Relaxed structures: P63/mmc LiNbO2(0001) on Pnma Ca2Ge(100)

6 cells of LiNbO2(0001) on 1 of Ca2Ge(100), with [01-10] along [010]; the film is strained by +3.6% and −3.9% in the plane and +0.3% along its normal. The learned potential PET-MAD placed the film on the substrate, for up to three pairs of terminations. DFT then relaxed up to 6 Å on each side of the interface, with the rest of the substrate held and the rest of the film rigid, and the same atoms of each slab alone.

The interface (24 Ca, 12 Ge, 24 Li, 24 Nb and 48 O atoms), relaxed in r2SCAN+rVV10:
132
Lattice="4.8228 0 0 0 8.9986 0 0 0 56" pbc="T T F"
Ca 1.204 7.314 6.578
Ca 1.201 3.648 7.052
Ge 3.615 5.561 7.673
Ge 1.206 0.964 8.145
Ca 3.618 8.479 8.772
Ca 3.62 2.901 9.658
Ca 1.208 6.122 10.024
Ca 1.205 0.69 11.112
Ge 1.206 3.572 11.819
Ge 3.617 8.071 11.765
Ca 3.617 5.186 12.521
Ca 3.617 1.605 13.555
Ca 1.206 7.394 13.836
Ca 1.206 3.813 14.871
Ge 1.206 0.927 15.626
Ge 3.617 5.427 15.573
Ca 3.617 8.312 16.328
Ca 3.617 2.895 17.363
Ca 1.206 6.104 17.644
Ca 1.206 0.687 18.678
Ge 1.206 3.572 19.434
Ge 3.617 8.071 19.381
Ca 3.617 5.186 20.136
Ca 3.617 1.605 21.171
Ca 1.206 7.394 21.452
Ca 1.206 3.813 22.486
Ge 1.212 0.922 23.16
Ge 3.617 5.427 23.188
Ca 3.628 8.291 23.899
Ca 3.626 3.001 24.995
Ca 1.239 6.05 25.414
Ca 1.22 0.605 26.124
Ge 1.218 3.489 26.997
Ge 3.634 8.112 27.043
Ca 3.737 5.39 28.423
Ca 3.636 1.932 28.53
Li 1.48 7.268 28.844
Li 1.219 0.571 29.326
Li 1.243 3.654 29.392
O 2.86 3.607 30.342
O 0.415 5.104 30.346
O 2.818 6.595 30.347
O 2.823 0.667 30.394
O 0.43 2.103 30.357
O 0.483 8.143 30.376
Nb 4.465 6.625 31.646
Nb 4.46 0.616 31.696
Nb 2.049 2.126 31.716
Nb 4.451 3.623 31.694
Nb 2.046 5.127 31.673
Nb 2.066 8.117 31.689
O 2.85 0.617 33.026
O 0.427 2.124 33.026
O 2.84 3.635 33.017
O 0.429 5.132 32.995
O 2.858 6.616 32.991
O 0.439 8.108 33
Li 1.279 0.621 34.305
Li 3.693 2.122 34.31
Li 1.275 3.629 34.303
Li 3.685 5.132 34.289
Li 1.27 6.621 34.286
Li 3.693 8.117 34.297
O 4.523 0.624 35.56
O 2.112 2.123 35.56
O 4.523 3.623 35.56
O 2.112 5.123 35.56
O 4.523 6.623 35.56
O 2.112 8.123 35.56
Nb 2.901 0.623 36.886
Nb 0.49 2.122 36.886
Nb 2.901 3.622 36.886
Nb 0.49 5.122 36.886
Nb 2.901 6.622 36.886
Nb 0.49 8.121 36.886
O 4.522 0.622 38.212
O 2.111 2.122 38.212
O 4.522 3.621 38.212
O 2.111 5.121 38.212
O 4.522 6.621 38.212
O 2.111 8.121 38.212
Li 1.293 0.622 39.485
Li 3.705 2.122 39.485
Li 1.293 3.622 39.485
Li 3.705 5.122 39.485
Li 1.293 6.622 39.485
Li 3.705 8.121 39.485
O 2.887 0.621 40.759
O 0.476 2.121 40.759
O 2.887 3.621 40.759
O 0.476 5.121 40.759
O 2.887 6.62 40.759
O 0.476 8.12 40.759
Nb 4.51 0.621 42.085
Nb 2.098 2.121 42.085
Nb 4.51 3.62 42.085
Nb 2.098 5.12 42.085
Nb 4.51 6.62 42.085
Nb 2.098 8.12 42.085
O 2.888 0.622 43.411
O 0.476 2.122 43.411
O 2.888 3.622 43.411
O 0.476 5.122 43.411
O 2.888 6.621 43.411
O 0.476 8.121 43.411
Li 1.304 0.623 44.683
Li 3.724 2.121 44.682
Li 1.304 3.623 44.683
Li 3.724 5.12 44.682
Li 1.304 6.622 44.683
Li 3.724 8.12 44.682
O 2.118 2.126 45.926
O 2.118 5.126 45.926
O 2.118 8.125 45.926
O 4.549 0.627 45.952
O 4.549 3.626 45.952
O 4.549 6.626 45.952
Nb 2.908 0.624 47.246
Nb 2.908 3.623 47.246
Nb 2.908 6.623 47.246
Nb 0.519 2.124 47.284
Nb 0.519 5.124 47.284
Nb 0.519 8.123 47.284
O 4.516 0.624 48.62
O 2.142 2.123 48.552
O 4.516 3.623 48.62
O 2.142 5.122 48.552
O 4.516 6.623 48.62
O 2.142 8.122 48.552
Li 3.725 2.125 49.466
Li 3.725 5.125 49.466
Li 3.725 8.124 49.466

The strained slab of P63/mmc LiNbO2(0001) alone (24 Li, 24 Nb and 48 O atoms), relaxed in r2SCAN+rVV10:
96
Lattice="4.8228 0 0 0 8.9986 0 0 0 33.6" pbc="T T F"
Li 1.248 0.629 6.769
Li 1.248 3.628 6.769
Li 1.248 6.628 6.769
O 0.476 2.129 7.645
O 0.476 5.128 7.645
O 0.476 8.128 7.646
O 2.833 0.629 7.717
O 2.833 3.629 7.717
O 2.833 6.628 7.717
Nb 4.459 0.629 8.987
Nb 2.067 2.129 9.02
Nb 4.459 3.628 8.987
Nb 2.067 5.129 9.02
Nb 4.459 6.628 8.987
Nb 2.067 8.128 9.02
O 2.861 0.629 10.337
O 0.434 2.129 10.321
O 2.861 3.629 10.337
O 0.434 5.128 10.321
O 2.861 6.628 10.337
O 0.434 8.128 10.321
Li 1.268 0.632 11.606
Li 3.689 2.132 11.608
Li 1.267 3.631 11.605
Li 3.689 5.132 11.608
Li 1.267 6.631 11.606
Li 3.689 8.131 11.608
O 4.513 0.63 12.873
O 2.102 2.13 12.873
O 4.513 3.63 12.873
O 2.102 5.129 12.873
O 4.513 6.629 12.873
O 2.102 8.129 12.873
Nb 2.892 0.629 14.2
Nb 0.48 2.129 14.2
Nb 2.892 3.628 14.2
Nb 0.48 5.128 14.2
Nb 2.892 6.628 14.2
Nb 0.48 8.128 14.2
O 4.512 0.628 15.526
O 2.101 2.128 15.526
O 4.512 3.628 15.526
O 2.101 5.127 15.526
O 4.512 6.627 15.526
O 2.101 8.127 15.526
Li 1.283 0.629 16.799
Li 3.695 2.128 16.799
Li 1.283 3.628 16.799
Li 3.695 5.128 16.799
Li 1.283 6.628 16.799
Li 3.695 8.127 16.799
O 2.877 0.628 18.073
O 0.466 2.127 18.073
O 2.877 3.627 18.073
O 0.466 5.127 18.073
O 2.877 6.627 18.073
O 0.466 8.127 18.073
Nb 4.5 0.627 19.398
Nb 2.088 2.127 19.398
Nb 4.5 3.627 19.398
Nb 2.088 5.127 19.398
Nb 4.5 6.626 19.398
Nb 2.088 8.126 19.398
O 2.878 0.628 20.724
O 0.466 2.128 20.724
O 2.878 3.628 20.724
O 0.466 5.128 20.724
O 2.878 6.628 20.724
O 0.466 8.127 20.724
Li 1.294 0.629 21.997
Li 3.715 2.127 21.996
Li 1.294 3.629 21.997
Li 3.715 5.127 21.996
Li 1.294 6.628 21.997
Li 3.715 8.126 21.996
O 2.108 2.132 23.24
O 2.108 5.132 23.24
O 2.108 8.132 23.24
O 4.539 0.633 23.265
O 4.539 3.632 23.265
O 4.539 6.632 23.265
Nb 2.898 0.63 24.56
Nb 0.51 2.131 24.598
Nb 2.898 3.629 24.56
Nb 0.51 5.13 24.598
Nb 2.898 6.629 24.56
Nb 0.51 8.13 24.598
O 4.506 0.63 25.934
O 2.132 2.129 25.866
O 4.506 3.63 25.934
O 2.132 5.129 25.866
O 4.506 6.629 25.934
O 2.132 8.128 25.866
Li 3.715 2.131 26.78
Li 3.715 5.131 26.78
Li 3.715 8.131 26.78
